Relaxed structures: P6/mmm YCu5(10-10) on Pmc21 AlGaN2(100) [wurtzite (11-20)]

4 cells of YCu5(10-10) on 3 of AlGaN2(100), with [1-210] along [001]; the film is strained by +1.9% and +1.7% in the plane and −1.5% along its normal. The learned potential PET-MAD placed the film on the substrate, for up to three pairs of terminations. DFT then relaxed up to 6 Å on each side of the interface, with the rest of the substrate held and the rest of the film rigid, and the same atoms of each slab alone.

The interface (36 Al, 60 Cu, 36 Ga, 72 N and 12 Y atoms), relaxed in r2SCAN+rVV10:
216
Lattice="5.0877 0 0 0 16.3052 0 0 0 44.8" pbc="T T F"
N 3.234 1.844 7.271
N 0.689 3.591 7.272
N 3.234 7.279 7.271
N 0.689 9.027 7.272
N 3.234 12.714 7.271
N 0.689 14.462 7.272
Al 4.994 1.993 7.483
Al 2.449 3.441 7.487
Al 4.994 7.428 7.483
Al 2.449 8.876 7.487
Al 4.994 12.863 7.483
Al 2.449 14.311 7.487
N 0.597 0.937 8.84
Ga 2.554 0.9 8.788
Ga 0.01 4.534 8.789
N 3.14 4.497 8.841
Ga 2.554 6.335 8.788
N 0.597 6.372 8.84
N 3.14 9.932 8.841
Ga 0.01 9.969 8.789
N 0.597 11.807 8.84
Ga 2.554 11.77 8.788
Ga 0.01 15.404 8.789
N 3.14 15.367 8.841
Al 0.003 1.819 10.43
N 3.195 1.841 10.406
N 0.65 3.593 10.406
Al 2.546 3.615 10.431
Al 0.003 7.254 10.43
N 3.195 7.277 10.406
N 0.65 9.028 10.406
Al 2.546 9.05 10.431
Al 0.003 12.689 10.43
N 3.195 12.712 10.406
N 0.65 14.463 10.406
Al 2.546 14.485 10.431
N 0.588 0.94 11.983
Ga 2.547 0.913 11.98
Ga 0.003 4.521 11.98
N 3.132 4.494 11.984
Ga 2.547 6.348 11.98
N 0.588 6.375 11.983
N 3.132 9.929 11.984
Ga 0.003 9.956 11.98
N 0.588 11.81 11.983
Ga 2.547 11.783 11.98
Ga 0.003 15.392 11.98
N 3.132 15.364 11.984
Al 0 1.816 13.548
N 3.199 1.854 13.548
N 0.655 3.581 13.548
Al 2.544 3.619 13.548
Al 0 7.251 13.548
N 3.199 7.289 13.548
N 0.655 9.017 13.548
Al 2.544 9.054 13.548
Al 0 12.687 13.548
N 3.199 12.724 13.548
N 0.655 14.452 13.548
Al 2.544 14.489 13.548
N 0.58 0.944 15.119
Ga 2.542 0.915 15.119
N 3.124 4.491 15.119
Ga 5.086 4.52 15.119
N 0.58 6.379 15.119
Ga 2.542 6.35 15.119
N 3.124 9.926 15.119
Ga 5.086 9.955 15.119
N 0.58 11.814 15.119
Ga 2.542 11.785 15.119
N 3.124 15.361 15.119
Ga 5.086 15.39 15.119
Al 0 1.816 16.69
N 3.199 1.854 16.69
N 0.655 3.581 16.69
Al 2.544 3.619 16.69
Al 0 7.251 16.69
N 3.199 7.289 16.69
N 0.655 9.017 16.69
Al 2.544 9.054 16.69
Al 0 12.687 16.69
N 3.199 12.724 16.69
N 0.655 14.452 16.69
Al 2.544 14.489 16.69
N 0.58 0.944 18.261
Ga 2.542 0.915 18.261
N 3.124 4.491 18.261
Ga 5.086 4.52 18.261
N 0.58 6.379 18.261
Ga 2.542 6.35 18.261
N 3.124 9.926 18.261
Ga 5.086 9.955 18.261
N 0.58 11.814 18.261
Ga 2.542 11.785 18.261
N 3.124 15.361 18.261
Ga 5.086 15.39 18.261
N 3.195 1.852 19.834
N 0.66 3.578 19.834
Al 2.552 3.623 19.837
Al 0.002 7.256 19.82
N 3.201 7.287 19.826
N 0.648 9.026 19.825
Al 2.539 9.05 19.832
N 3.187 12.725 19.815
Al 5.076 12.695 19.837
N 0.638 14.463 19.847
Al 2.528 14.49 19.813
Al 0.001 1.809 19.852
N 0.57 0.939 21.447
Ga 2.529 0.923 21.402
Ga 0.021 4.524 21.402
N 3.152 4.499 21.403
N 0.61 6.375 21.364
Ga 2.565 6.358 21.412
N 3.106 9.934 21.398
Ga 5.058 9.976 21.378
N 0.567 11.827 21.416
Ga 2.517 11.769 21.362
N 3.101 15.377 21.359
Ga 5.053 15.387 21.436
Al 0.056 7.284 22.919
N 3.26 7.356 22.938
N 0.626 9.055 22.929
N 3.195 12.745 22.873
Al 2.485 14.486 22.885
Al 0.002 1.808 23.049
N 3.203 1.854 22.975
N 0.702 3.561 22.974
Al 2.592 3.637 22.994
Al 2.502 9.097 23
Al 5.086 12.663 23.029
N 0.602 14.447 23.034
N 0.779 6.408 24.384
N 3.038 15.344 24.396
Ga 2.544 0.869 24.501
Ga 0.103 4.602 24.479
N 3.218 4.557 24.484
Ga 4.929 9.861 24.51
Ga 2.66 11.975 24.509
Ga 2.774 6.434 24.558
N 2.978 9.997 24.581
N 0.552 1.01 24.699
N 0.542 11.76 24.653
Ga 4.939 15.314 24.69
Cu 4.402 12.667 26.171
Cu 3.704 8.716 26.268
Y 2.197 14.57 26.325
Cu 4.032 0.817 26.405
Y 1.243 2.533 26.423
Cu 3.801 4.418 26.409
Y 0.748 6.853 26.505
Y 1.573 10.677 26.548
Cu 4.619 14.838 27.521
Cu 3.383 6.677 27.634
Cu 4.085 10.732 27.915
Cu 3.86 2.584 27.997
Cu 2.792 0.446 28.47
Cu 2.536 4.606 28.524
Cu 5.074 4.684 28.492
Cu 0.331 12.746 28.481
Cu 2.926 12.784 28.523
Cu 0.23 0.586 28.557
Cu 0.013 8.689 28.604
Cu 2.607 8.755 28.568
Cu 1.494 14.799 29.192
Cu 1.425 2.577 29.281
Cu 1.377 6.668 29.29
Cu 1.434 10.754 29.345
Cu 1.495 0.528 30.644
Cu 1.332 4.621 30.648
Y 3.938 6.635 30.599
Cu 1.499 12.806 30.643
Y 4.011 14.827 30.555
Y 3.972 2.595 30.707
Cu 1.384 8.694 30.675
Y 3.976 10.745 30.691
Cu 1.428 2.585 32.057
Cu 1.428 6.662 32.057
Cu 1.428 10.738 32.057
Cu 1.428 14.814 32.057
Cu 0.157 0.548 32.782
Cu 2.7 0.549 32.783
Cu 0.157 4.625 32.782
Cu 2.7 4.625 32.783
Cu 0.157 8.701 32.782
Cu 2.7 8.701 32.783
Cu 0.157 12.777 32.782
Cu 2.7 12.778 32.783
Cu 3.969 2.586 33.486
Cu 3.969 6.662 33.486
Cu 3.969 10.738 33.486
Cu 3.969 14.815 33.486
Cu 3.971 0.548 34.888
Y 1.426 2.585 34.899
Cu 3.971 4.624 34.888
Y 1.426 6.662 34.899
Cu 3.971 8.701 34.888
Y 1.426 10.738 34.899
Cu 3.971 12.777 34.888
Y 1.426 14.814 34.899
Cu 3.97 2.584 36.43
Cu 3.97 6.661 36.43
Cu 3.97 10.737 36.43
Cu 3.97 14.813 36.43
Cu 0.212 0.545 36.91
Cu 2.639 0.546 36.909
Cu 0.212 4.622 36.91
Cu 2.639 4.622 36.909
Cu 0.212 8.698 36.91
Cu 2.639 8.698 36.909
Cu 0.212 12.774 36.91
Cu 2.639 12.775 36.909
Cu 1.425 2.583 37.584
Cu 1.425 6.66 37.584
Cu 1.425 10.736 37.584
Cu 1.425 14.812 37.584

The strained slab of P6/mmm YCu5(10-10) alone (60 Cu and 12 Y atoms), relaxed in r2SCAN+rVV10:
72
Lattice="5.0877 0 0 0 16.3052 0 0 0 25.6" pbc="T T F"
Cu 3.952 0.575 7.217
Y 1.413 2.612 7.244
Cu 3.952 4.651 7.217
Y 1.413 6.688 7.244
Cu 3.952 8.728 7.217
Y 1.413 10.764 7.244
Cu 3.952 12.804 7.217
Y 1.413 14.841 7.244
Cu 3.956 2.614 8.587
Cu 3.956 6.69 8.587
Cu 3.956 10.766 8.587
Cu 3.956 14.842 8.587
Cu 0.163 0.575 9.274
Cu 2.661 0.575 9.276
Cu 0.163 4.651 9.274
Cu 2.661 4.652 9.276
Cu 0.163 8.728 9.274
Cu 2.661 8.728 9.276
Cu 0.163 12.804 9.274
Cu 2.661 12.804 9.276
Cu 1.411 2.614 10.022
Cu 1.411 6.69 10.022
Cu 1.411 10.766 10.022
Cu 1.411 14.842 10.022
Cu 1.411 0.575 11.428
Y 3.955 2.612 11.427
Cu 1.411 4.651 11.428
Y 3.955 6.688 11.427
Cu 1.411 8.728 11.428
Y 3.955 10.765 11.427
Cu 1.411 12.804 11.428
Y 3.955 14.841 11.427
Cu 1.411 2.613 12.818
Cu 1.411 6.689 12.818
Cu 1.411 10.766 12.818
Cu 1.411 14.842 12.818
Cu 0.14 0.576 13.542
Cu 2.683 0.577 13.544
Cu 0.14 4.652 13.542
Cu 2.683 4.653 13.544
Cu 0.14 8.729 13.542
Cu 2.683 8.729 13.544
Cu 0.14 12.805 13.542
Cu 2.683 12.806 13.544
Cu 3.952 2.614 14.246
Cu 3.952 6.69 14.246
Cu 3.952 10.766 14.246
Cu 3.952 14.842 14.246
Cu 3.954 0.576 15.648
Cu 3.954 4.652 15.648
Cu 3.954 8.728 15.648
Cu 3.954 12.805 15.648
Y 1.409 2.613 15.659
Y 1.409 6.689 15.659
Y 1.409 10.766 15.659
Y 1.409 14.842 15.659
Cu 3.953 2.612 17.191
Cu 3.953 6.689 17.191
Cu 3.953 10.765 17.191
Cu 3.953 14.841 17.191
Cu 0.195 0.573 17.671
Cu 2.622 0.574 17.67
Cu 0.195 4.649 17.671
Cu 2.622 4.65 17.67
Cu 0.195 8.726 17.671
Cu 2.622 8.726 17.67
Cu 0.195 12.802 17.671
Cu 2.622 12.802 17.67
Cu 1.408 2.611 18.345
Cu 1.408 6.687 18.345
Cu 1.408 10.764 18.345
Cu 1.408 14.84 18.345

The interface (36 Al, 60 Cu, 36 Ga, 72 N and 12 Y atoms), relaxed in r2SCAN+rVV10:
216
Lattice="5.0877 0 0 0 16.3052 0 0 0 44.8" pbc="T T F"
N 0.616 0.947 7.274
N 3.158 4.485 7.274
N 0.616 6.382 7.274
N 3.158 9.92 7.274
N 0.616 11.817 7.274
N 3.158 15.355 7.274
Ga 2.424 0.736 7.454
Ga 4.968 4.695 7.454
Ga 2.424 6.171 7.454
Ga 4.968 10.13 7.454
Ga 2.424 11.606 7.454
Ga 4.968 15.565 7.454
Al 0.004 1.836 8.782
N 3.204 1.845 8.807
N 0.656 3.588 8.808
Al 2.545 3.597 8.781
Al 0.004 7.271 8.782
N 3.204 7.28 8.807
N 0.656 9.024 8.808
Al 2.545 9.032 8.781
Al 0.004 12.706 8.782
N 3.204 12.715 8.807
N 0.656 14.459 8.808
Al 2.545 14.467 8.781
Ga 2.541 0.906 10.407
N 0.579 0.953 10.384
N 3.122 4.481 10.383
Ga 5.083 4.528 10.408
Ga 2.541 6.341 10.407
N 0.579 6.388 10.384
N 3.122 9.916 10.383
Ga 5.083 9.963 10.408
N 0.579 11.823 10.384
Ga 2.541 11.777 10.407
N 3.122 15.351 10.383
Ga 5.083 15.398 10.408
N 3.194 1.85 11.957
Al 5.086 1.818 11.958
N 0.649 3.585 11.957
Al 2.541 3.617 11.958
N 3.194 7.285 11.957
Al 5.086 7.253 11.958
N 0.649 9.02 11.957
Al 2.541 9.052 11.958
N 3.194 12.72 11.957
Al 5.086 12.688 11.958
N 0.649 14.455 11.957
Al 2.541 14.487 11.958
N 0.58 0.944 13.526
Ga 2.542 0.915 13.526
N 3.124 4.491 13.526
Ga 5.086 4.52 13.526
N 0.58 6.379 13.526
Ga 2.542 6.35 13.526
N 3.124 9.926 13.526
Ga 5.086 9.955 13.526
N 0.58 11.814 13.526
Ga 2.542 11.785 13.526
N 3.124 15.361 13.526
Ga 5.086 15.39 13.526
Al 0 1.816 15.097
N 3.199 1.854 15.097
N 0.655 3.581 15.097
Al 2.544 3.619 15.097
Al 0 7.251 15.097
N 3.199 7.289 15.097
N 0.655 9.017 15.097
Al 2.544 9.054 15.097
Al 0 12.687 15.097
N 3.199 12.724 15.097
N 0.655 14.452 15.097
Al 2.544 14.489 15.097
N 0.58 0.944 16.668
Ga 2.542 0.915 16.668
N 3.124 4.491 16.668
Ga 5.086 4.52 16.668
N 0.58 6.379 16.668
Ga 2.542 6.35 16.668
N 3.124 9.926 16.668
Ga 5.086 9.955 16.668
N 0.58 11.814 16.668
Ga 2.542 11.785 16.668
N 3.124 15.361 16.668
Ga 5.086 15.39 16.668
Al 0 1.816 18.238
N 3.199 1.854 18.238
N 0.655 3.581 18.238
Al 2.544 3.619 18.238
Al 0 7.251 18.238
N 3.199 7.289 18.238
N 0.655 9.017 18.238
Al 2.544 9.054 18.238
Al 0 12.687 18.238
N 3.199 12.724 18.238
N 0.655 14.452 18.238
Al 2.544 14.489 18.238
N 0.595 0.937 19.798
Ga 2.551 0.91 19.805
Ga 0.014 4.518 19.81
N 3.144 4.502 19.801
N 0.594 6.375 19.803
Ga 2.553 6.358 19.82
N 3.122 9.925 19.826
Ga 5.081 9.954 19.799
N 0.58 11.808 19.792
Ga 2.538 11.781 19.819
N 3.127 15.356 19.808
Ga 5.086 15.392 19.811
Al 5.074 12.696 21.34
Al 0.035 1.81 21.372
N 3.231 1.845 21.363
N 0.691 3.58 21.372
Al 2.581 3.615 21.362
Al 0.01 7.25 21.363
N 3.207 7.296 21.4
N 0.647 9.02 21.362
Al 2.537 9.063 21.415
N 3.184 12.705 21.409
N 0.635 14.453 21.385
Al 2.525 14.474 21.365
N 0.65 0.885 22.909
Ga 2.601 0.891 22.938
N 3.202 4.513 22.923
N 0.623 6.374 22.927
Ga 5.052 9.963 22.908
N 0.588 11.799 22.866
N 3.1 15.342 22.928
Ga 0.066 4.516 22.966
Ga 2.574 6.352 22.99
N 3.099 9.925 23.035
Ga 2.546 11.79 23.034
Ga 5.047 15.365 22.991
N 3.38 1.834 24.438
N 0.78 3.528 24.437
Al 2.627 3.528 24.392
Al 0.009 7.324 24.412
Al 0.034 12.623 24.412
Al 0.172 1.799 24.455
N 0.594 9.063 24.456
Al 2.378 14.516 24.456
N 3.228 7.224 24.595
Al 2.449 8.995 24.627
N 3.187 12.789 24.645
N 0.52 14.435 24.589
Cu 1.821 11.917 26.186
Cu 1.291 15.727 26.349
Cu 1.2 3.787 26.4
Y 4.93 9.991 26.396
Y 3.545 5.894 26.519
Y 3.286 1.388 26.6
Cu 1.129 7.394 26.619
Y 4.15 13.844 26.655
Cu 2.344 9.584 27.3
Cu 0.81 1.498 27.668
Cu 1.539 13.756 27.977
Cu 1.117 5.564 28.073
Cu 2.404 3.511 28.539
Cu 4.935 3.554 28.536
Cu 2.774 11.715 28.508
Cu 0.014 15.745 28.648
Cu 2.533 7.62 28.696
Cu 0.017 7.692 28.687
Cu 0.261 11.789 28.662
Cu 2.502 15.825 28.655
Cu 3.909 9.705 29.27
Cu 3.834 1.517 29.371
Cu 3.81 5.593 29.362
Cu 3.85 13.751 29.425
Y 1.336 9.698 30.632
Y 1.295 1.576 30.673
Cu 3.759 3.567 30.716
Cu 3.898 11.697 30.722
Y 1.288 5.606 30.791
Cu 3.844 7.664 30.759
Y 1.312 13.777 30.77
Cu 3.824 15.806 30.752
Cu 3.843 1.532 32.138
Cu 3.843 5.608 32.138
Cu 3.843 9.684 32.138
Cu 3.843 13.761 32.138
Cu 0.027 3.572 32.864
Cu 2.572 3.571 32.862
Cu 0.027 7.648 32.864
Cu 2.572 7.648 32.862
Cu 0.027 11.724 32.864
Cu 2.572 11.724 32.862
Cu 0.027 15.801 32.864
Cu 2.572 15.8 32.862
Cu 1.297 1.532 33.566
Cu 1.297 5.609 33.566
Cu 1.297 9.685 33.566
Cu 1.297 13.761 33.566
Y 3.841 1.532 34.979
Cu 1.298 3.571 34.968
Y 3.841 5.608 34.979
Cu 1.298 7.647 34.968
Y 3.841 9.684 34.979
Cu 1.298 11.723 34.968
Y 3.841 13.761 34.979
Cu 1.298 15.8 34.968
Cu 1.297 1.531 36.511
Cu 1.297 5.607 36.511
Cu 1.297 9.684 36.511
Cu 1.297 13.76 36.511
Cu 2.627 3.568 36.991
Cu 5.054 3.569 36.99
Cu 2.627 7.645 36.991
Cu 5.054 7.645 36.99
Cu 2.627 11.721 36.991
Cu 5.054 11.721 36.99
Cu 2.627 15.797 36.991
Cu 5.054 15.797 36.99
Cu 3.84 1.53 37.665
Cu 3.84 5.606 37.665
Cu 3.84 9.682 37.665
Cu 3.84 13.759 37.665

The interface (36 Al, 60 Cu, 36 Ga, 72 N and 12 Y atoms), relaxed in r2SCAN+rVV10:
216
Lattice="5.0877 0 0 0 16.3052 0 0 0 43.2" pbc="T T F"
N 3.234 1.844 6.624
N 0.689 3.591 6.625
N 3.234 7.279 6.624
N 0.689 9.027 6.625
N 3.234 12.714 6.624
N 0.689 14.462 6.625
Al 4.994 1.993 6.836
Al 2.449 3.441 6.84
Al 4.994 7.428 6.836
Al 2.449 8.876 6.84
Al 4.994 12.863 6.836
Al 2.449 14.311 6.84
Ga 2.554 0.9 8.141
Ga 0.01 4.534 8.142
Ga 2.554 6.335 8.141
Ga 0.01 9.969 8.142
Ga 2.554 11.77 8.141
Ga 0.01 15.404 8.142
N 0.597 0.937 8.193
N 3.14 4.497 8.194
N 0.597 6.372 8.193
N 3.14 9.932 8.194
N 0.597 11.807 8.193
N 3.14 15.367 8.194
Al 0.003 1.819 9.783
N 3.195 1.841 9.759
N 0.65 3.593 9.758
Al 2.546 3.615 9.784
Al 0.003 7.254 9.783
N 3.195 7.277 9.759
N 0.65 9.028 9.758
Al 2.546 9.05 9.784
Al 0.003 12.689 9.783
N 3.195 12.712 9.759
N 0.65 14.463 9.758
Al 2.546 14.485 9.784
N 0.588 0.94 11.336
Ga 2.547 0.913 11.333
Ga 0.003 4.521 11.333
N 3.132 4.494 11.336
Ga 2.547 6.348 11.333
N 0.588 6.375 11.336
N 3.132 9.929 11.336
Ga 0.003 9.956 11.333
N 0.588 11.81 11.336
Ga 2.547 11.783 11.333
Ga 0.003 15.392 11.333
N 3.132 15.364 11.336
Al 0 1.816 12.901
N 3.199 1.854 12.901
N 0.655 3.581 12.901
Al 2.544 3.619 12.901
Al 0 7.251 12.901
N 3.199 7.289 12.901
N 0.655 9.017 12.901
Al 2.544 9.054 12.901
Al 0 12.687 12.901
N 3.199 12.724 12.901
N 0.655 14.452 12.901
Al 2.544 14.489 12.901
N 0.58 0.944 14.472
Ga 2.542 0.915 14.472
N 3.124 4.491 14.472
Ga 5.086 4.52 14.472
N 0.58 6.379 14.472
Ga 2.542 6.35 14.472
N 3.124 9.926 14.472
Ga 5.086 9.955 14.472
N 0.58 11.814 14.472
Ga 2.542 11.785 14.472
N 3.124 15.361 14.472
Ga 5.086 15.39 14.472
Al 0 1.816 16.043
N 3.199 1.854 16.043
N 0.655 3.581 16.043
Al 2.544 3.619 16.043
Al 0 7.251 16.043
N 3.199 7.289 16.043
N 0.655 9.017 16.043
Al 2.544 9.054 16.043
Al 0 12.687 16.043
N 3.199 12.724 16.043
N 0.655 14.452 16.043
Al 2.544 14.489 16.043
N 0.58 0.944 17.614
Ga 2.542 0.915 17.614
N 3.124 4.491 17.614
Ga 5.086 4.52 17.614
N 0.58 6.379 17.614
Ga 2.542 6.35 17.614
N 3.124 9.926 17.614
Ga 5.086 9.955 17.614
N 0.58 11.814 17.614
Ga 2.542 11.785 17.614
N 3.124 15.361 17.614
Ga 5.086 15.39 17.614
Al 0.002 1.822 19.179
N 3.198 1.852 19.183
N 0.645 3.592 19.194
Al 2.537 3.619 19.186
Al 5.076 7.249 19.183
N 3.185 7.285 19.183
N 0.642 9.018 19.189
Al 2.533 9.051 19.18
Al 0.001 12.691 19.178
N 3.199 12.727 19.178
N 0.658 14.458 19.186
Al 2.55 14.496 19.191
N 0.6 0.947 20.729
Ga 2.513 6.339 20.742
N 0.56 6.378 20.749
N 3.113 9.933 20.742
N 0.584 11.799 20.726
Ga 2.534 11.782 20.73
Ga 2.553 0.914 20.752
N 3.108 4.493 20.751
Ga 5.066 4.521 20.78
Ga 5.07 9.954 20.764
Ga 0.02 15.397 20.767
N 3.147 15.363 20.764
Al 0.041 1.821 22.32
N 3.245 1.892 22.314
Al 2.521 3.638 22.346
N 3.173 7.321 22.29
Al 5.05 7.254 22.326
N 0.629 9.011 22.345
Al 2.513 9.062 22.306
Al 0.016 12.662 22.306
N 3.228 12.707 22.308
N 0.702 14.401 22.308
Al 2.582 14.469 22.347
N 0.638 3.589 22.363
N 0.719 0.812 23.698
Ga 2.651 0.847 23.782
N 3.103 4.593 23.82
N 0.538 6.35 23.829
Ga 2.459 6.428 23.821
N 0.623 11.748 23.793
Ga 2.543 11.693 23.773
N 3.13 9.89 23.874
Ga 0.053 15.334 23.874
N 3.24 15.345 23.861
Ga 5.002 4.528 23.953
Ga 5.059 9.905 23.967
Cu 1.982 8.883 25.26
Cu 1.132 12.975 25.298
Cu 1.948 4.591 25.454
Cu 1.164 0.783 25.612
Cu 0.429 6.88 25.798
Cu 2.797 14.888 25.817
Cu 0.317 2.906 26.137
Cu 2.823 2.534 26.166
Cu 2.918 6.833 26.239
Cu 0.48 10.805 26.247
Cu 2.9 10.997 26.195
Cu 0.335 14.95 26.337
Cu 4.232 8.852 26.633
Cu 4.112 0.668 26.829
Cu 4.132 4.796 26.776
Cu 4.156 12.928 26.763
Y 1.613 8.827 28.133
Cu 4.127 2.741 28.224
Y 1.564 4.776 28.216
Cu 4.305 6.839 28.163
Cu 4.167 10.869 28.23
Y 1.633 12.932 28.16
Cu 3.974 14.954 28.207
Y 1.591 0.702 28.288
Cu 4.134 0.692 29.625
Cu 4.121 4.793 29.6
Cu 4.15 8.84 29.608
Cu 4.159 12.929 29.609
Cu 0.322 2.737 30.34
Cu 2.867 2.737 30.338
Cu 0.322 6.813 30.34
Cu 2.867 6.813 30.338
Cu 0.322 10.89 30.34
Cu 2.867 10.889 30.338
Cu 0.322 14.966 30.34
Cu 2.867 14.966 30.338
Cu 1.594 0.697 31.064
Cu 1.594 4.774 31.064
Cu 1.594 8.85 31.064
Cu 1.594 12.926 31.064
Y 4.138 0.701 32.441
Cu 1.594 2.737 32.443
Y 4.138 4.778 32.441
Cu 1.594 6.813 32.443
Y 4.138 8.854 32.441
Cu 1.594 10.889 32.443
Y 4.138 12.93 32.441
Cu 1.594 14.966 32.443
Cu 1.593 0.697 33.824
Cu 1.593 4.774 33.824
Cu 1.593 8.85 33.824
Cu 1.593 12.926 33.824
Cu 0.334 2.736 34.571
Cu 2.853 2.737 34.572
Cu 0.334 6.813 34.571
Cu 2.853 6.814 34.572
Cu 0.334 10.889 34.571
Cu 2.853 10.89 34.572
Cu 0.334 14.965 34.571
Cu 2.853 14.966 34.572
Cu 4.141 0.697 35.273
Cu 4.141 4.773 35.273
Cu 4.141 8.849 35.273
Cu 4.141 12.926 35.273
Y 1.597 0.698 36.58
Cu 4.132 2.736 36.624
Y 1.597 4.774 36.58
Cu 4.132 6.812 36.624
Y 1.597 8.85 36.58
Cu 4.132 10.888 36.624
Y 1.597 12.926 36.58
Cu 4.132 14.965 36.624

The strained slab of P6/mmm YCu5(10-10) alone (60 Cu and 12 Y atoms), relaxed in r2SCAN+rVV10:
72
Lattice="5.0877 0 0 0 16.3052 0 0 0 25.6" pbc="T T F"
Cu 1.576 0.713 7.274
Cu 1.575 4.79 7.274
Cu 1.575 8.866 7.274
Cu 1.573 12.942 7.274
Cu 0.357 2.751 7.924
Cu 2.793 2.752 7.925
Cu 0.357 6.828 7.925
Cu 2.793 6.828 7.926
Cu 0.357 10.903 7.925
Cu 2.793 10.904 7.925
Cu 0.357 14.981 7.925
Cu 2.793 14.98 7.925
Cu 4.118 0.713 8.388
Cu 4.119 4.79 8.387
Cu 4.119 8.866 8.388
Cu 4.121 12.942 8.387
Y 1.575 0.714 9.93
Cu 4.12 2.752 9.938
Y 1.575 4.79 9.93
Cu 4.12 6.828 9.938
Y 1.576 8.868 9.93
Cu 4.12 10.905 9.938
Y 1.577 12.945 9.93
Cu 4.119 14.981 9.938
Cu 4.119 0.714 11.346
Cu 4.12 4.79 11.346
Cu 4.12 8.867 11.346
Cu 4.121 12.943 11.346
Cu 0.304 2.753 12.061
Cu 2.848 2.752 12.059
Cu 0.304 6.829 12.061
Cu 2.848 6.829 12.059
Cu 0.304 10.905 12.061
Cu 2.848 10.905 12.059
Cu 0.304 14.982 12.061
Cu 2.848 14.981 12.059
Cu 1.576 0.713 12.785
Cu 1.576 4.789 12.785
Cu 1.576 8.866 12.785
Cu 1.576 12.942 12.785
Y 4.119 0.717 14.162
Cu 1.575 2.752 14.164
Y 4.119 4.793 14.162
Cu 1.575 6.829 14.164
Y 4.119 8.87 14.162
Cu 1.575 10.905 14.164
Y 4.119 12.946 14.162
Cu 1.575 14.981 14.164
Cu 1.574 0.713 15.545
Cu 1.574 4.789 15.545
Cu 1.574 8.866 15.545
Cu 1.574 12.942 15.545
Cu 0.316 2.752 16.292
Cu 2.835 2.753 16.293
Cu 0.316 6.828 16.292
Cu 2.835 6.829 16.293
Cu 0.316 10.905 16.292
Cu 2.835 10.905 16.293
Cu 0.316 14.981 16.292
Cu 2.835 14.982 16.293
Cu 4.122 0.713 16.994
Cu 4.122 4.789 16.994
Cu 4.122 8.865 16.994
Cu 4.122 12.941 16.994
Y 1.579 0.713 18.301
Cu 4.113 2.752 18.345
Y 1.579 4.79 18.301
Cu 4.113 6.828 18.345
Y 1.579 8.866 18.301
Cu 4.113 10.904 18.345
Y 1.579 12.942 18.301
Cu 4.113 14.98 18.345
